Relaxed point defects in TeO2 (P41212)

Each is one defect in a periodic cell, named by the atoms that it adds and removes. Nearby atoms may have rearranged, and its site needn't be the most stable one. Unless it was free, the lattice is the bulk crystal's, which may come from another functional.

Ga in place of one Te atom (GaO32Te15, charge -3), loosely relaxed in r2SCAN:
48
Lattice="-9.6892 0 0 0 -9.6892 0 -4.8446 -4.8446 7.7042" pbc="T T T"
Te -4.761 -9.52 0.002
Te -4.685 -4.684 0.002
Ga 0.001 0 -0.001
O -7.779 -1.257 0.422
O -8.043 -6.102 0.515
O -3.088 -5.974 0.486
O -3.165 -1.12 0.549
O -4.177 -8.364 1.383
O -8.94 -3.641 1.398
O -4.082 -3.572 1.395
O -8.98 -8.485 1.599
Te -7.571 -7.303 1.933
Te -2.516 -7.145 1.854
Te -7.378 -2.293 1.887
Te -2.523 -2.202 1.937
O -6.103 -10.3 2.445
O -10.829 -5.55 2.392
O -6.059 -5.407 2.378
O -11.156 -10.29 2.657
O -8.602 -11.425 3.223
O -3.773 -11.489 3.307
O -3.587 -6.534 3.261
O -8.453 -6.537 3.459
Te -4.973 -4.963 3.813
Te -9.808 -9.818 3.894
Te -4.969 -9.814 3.852
Te -9.794 -4.949 3.852
O -11.381 -3.609 4.247
O -6.645 -8.619 4.398
O -11.379 -8.431 4.443
O -6.581 -3.757 4.481
O -5.446 -6.312 5.048
O -10.251 -10.904 5.329
O -5.455 -10.948 5.26
O -10.394 -5.984 5.312
Te -12.148 -12.415 5.772
Te -7.137 -12.222 5.817
Te -7.049 -7.368 5.767
Te -11.99 -7.36 5.85
O -13.329 -4.135 6.104
O -13.21 -9.021 6.321
O -8.418 -8.926 6.312
O -8.487 -4.094 6.306
O -10.948 -12.887 7.191
O -5.967 -8.01 7.156
O -10.82 -7.933 7.219
O -6.103 -12.624 7.282
Te -14.366 -9.606 7.703

Ga in place of one Te atom (GaO32Te15, charge -1), loosely relaxed in r2SCAN:
48
Lattice="-9.6892 0 0 0 -9.6892 0 -4.8446 -4.8446 7.7042" pbc="T T T"
Te -4.723 -9.565 0.005
Ga -9.177 -9.179 0
Te -4.689 -4.69 0.002
O -7.999 -6.018 0.54
O -3.081 -6.036 0.507
O -3.112 -1.152 0.493
O -8.291 -1.138 0.467
O -4.158 -8.434 1.401
O -9.048 -3.615 1.435
O -4.118 -3.579 1.4
O -8.956 -8.351 1.604
Te -7.557 -2.206 1.834
Te -2.546 -7.159 1.926
Te -2.534 -2.243 1.918
Te -7.442 -7.148 1.968
O -6.181 -10.328 2.435
O -10.9 -5.564 2.432
O -6.062 -5.467 2.416
O -11.009 -10.319 2.468
O -3.731 -11.454 3.296
O -8.601 -11.445 3.329
O -3.661 -6.611 3.332
O -8.435 -6.53 3.457
Te -5.024 -9.868 3.852
Te -9.826 -9.81 3.852
Te -9.813 -4.968 3.852
Te -4.966 -4.981 3.854
O -11.375 -3.59 4.248
O -6.609 -8.575 4.408
O -11.455 -8.504 4.375
O -6.6 -3.756 4.376
O -5.477 -6.163 5.239
O -5.484 -11.024 5.269
O -10.312 -10.906 5.29
O -10.408 -6.054 5.272
Te -11.993 -12.285 5.736
Te -12.003 -7.389 5.781
Te -7.089 -7.38 5.786
Te -7.051 -12.401 5.871
O -13.196 -4.111 6.1
O -13.279 -9.001 6.303
O -8.425 -8.965 6.307
O -8.46 -4.203 6.269
O -5.981 -13.136 7.236
O -10.863 -12.843 7.164
O -5.999 -7.956 7.212
O -10.88 -7.926 7.199
Te -14.409 -9.566 7.699

Ga in place of one Te atom (GaO32Te15, charge -2, atomic moments summing to 0.7 μB), loosely relaxed in r2SCAN:
48
Lattice="-9.6892 0 0 0 -9.6892 0 -4.8446 -4.8446 7.7042" pbc="T T T"
Te -4.727 -9.541 0.004
Ga -9.427 -9.423 0.008
Te -9.545 -4.724 0.006
Te -4.689 -4.687 0.006
O -8.014 -6.047 0.52
O -3.083 -6.008 0.499
O -8.006 -1.192 0.46
O -3.118 -1.137 0.519
O -4.155 -8.404 1.398
O -8.993 -3.621 1.429
O -4.104 -3.574 1.402
O -8.954 -8.421 1.564
Te -7.507 -7.222 1.935
Te -2.533 -7.15 1.902
Te -7.441 -2.256 1.875
Te -2.524 -2.224 1.935
O -6.125 -10.308 2.445
O -10.878 -5.542 2.421
O -6.07 -5.438 2.409
O -11.06 -10.313 2.546
O -3.742 -11.461 3.309
O -8.581 -11.43 3.291
O -3.637 -6.575 3.301
O -8.461 -6.541 3.436
Te -4.982 -4.958 3.841
Te -9.806 -9.824 3.875
Te -4.986 -9.828 3.859
Te -9.805 -4.956 3.857
O -11.396 -3.619 4.28
O -6.618 -8.582 4.406
O -11.422 -8.481 4.417
O -6.587 -3.731 4.423
O -5.474 -6.21 5.169
O -5.466 -10.965 5.273
O -10.285 -10.917 5.304
O -10.387 -6.031 5.293
Te -12.069 -12.35 5.782
Te -7.104 -12.282 5.841
Te -11.995 -7.376 5.814
Te -7.073 -7.366 5.78
O -13.267 -4.106 6.16
O -13.25 -8.996 6.318
O -8.42 -8.947 6.315
O -8.466 -4.147 6.287
O -10.889 -12.853 7.195
O -5.984 -7.959 7.195
O -10.854 -7.923 7.219
O -6.039 -12.846 7.255
